Relaxed structures: TiPt2Al

One point defect at a time was put into TiPt2Al: Al vacancy; Ti vacancy. The perfect cell has 32 atoms. Its lattice was held, and the atoms relaxed.

TiPt2Al (P4/mmm), relaxed in r2SCAN:
{"group": "P4/mmm", "cell": {"a": 2.853, "c": 7.255}, "sites": [["Al", "1d", 0.5, 0.5, 0.5], ["Pt", "2g", 0, 0, 0.2697], ["Ti", "1c", 0.5, 0.5, 0]]}

TiPt2Al (P4/mmm), relaxed in PBEsol:
{"group": "P4/mmm", "cell": {"a": 2.83, "c": 7.276}, "sites": [["Al", "1d", 0.5, 0.5, 0.5], ["Pt", "2g", 0, 0, 0.2671], ["Ti", "1c", 0.5, 0.5, 0]]}

A neutral Al vacancy in TiPt2Al (P4/mmm), 32-atom cell, relaxed in r2SCAN:
{"group": "I4/mmm", "cell": {"a": 8.069, "c": 14.509}, "sites": [["Al", "2b", 0, 0, 0.5], ["Al", "4c", 0, 0.5, 0], ["Al", "8h", 0.2397, 0.2397, 0], ["Pt", "16n", 0, 0.249, 0.118], ["Pt", "16n", 0, 0.2499, 0.3869], ["Ti", "4d", 0, 0.5, 0.25], ["Ti", "4e", 0, 0, 0.2507], ["Ti", "8f", 0.25, 0.25, 0.25]]}

A neutral Al vacancy in TiPt2Al (P4/mmm), 32-atom cell, relaxed in PBEsol:
{"group": "I4/mmm", "cell": {"a": 8.004, "c": 14.551}, "sites": [["Al", "2b", 0, 0, 0.5], ["Al", "4c", 0, 0.5, 0], ["Al", "8h", 0.2381, 0.2381, 0], ["Pt", "16n", 0, 0.249, 0.1195], ["Pt", "16n", 0, 0.25, 0.3857], ["Ti", "4d", 0, 0.5, 0.25], ["Ti", "4e", 0, 0, 0.251], ["Ti", "8f", 0.25, 0.25, 0.25]]}

A neutral Ti vacancy in TiPt2Al (P4/mmm), 32-atom cell, relaxed in r2SCAN:
{"group": "I4/mmm", "cell": {"a": 8.069, "c": 14.509}, "sites": [["Al", "4d", 0, 0.5, 0.25], ["Al", "4e", 0, 0, 0.2504], ["Al", "8f", 0.25, 0.25, 0.25], ["Pt", "16n", 0, 0.2491, 0.3679], ["Pt", "16n", 0, 0.2506, 0.1361], ["Ti", "2b", 0, 0, 0.5], ["Ti", "4c", 0, 0.5, 0], ["Ti", "8h", 0.2375, 0.2375, 0]]}

A neutral Ti vacancy in TiPt2Al (P4/mmm), 32-atom cell, relaxed in PBEsol:
{"group": "I4/mmm", "cell": {"a": 8.004, "c": 14.551}, "sites": [["Al", "4d", 0, 0.5, 0.25], ["Al", "4e", 0, 0, 0.2505], ["Al", "8f", 0.25, 0.25, 0.25], ["Pt", "16n", 0, 0.2493, 0.3689], ["Pt", "16n", 0, 0.2503, 0.1348], ["Ti", "2b", 0, 0, 0.5], ["Ti", "4c", 0, 0.5, 0], ["Ti", "8h", 0.2387, 0.2387, 0]]}
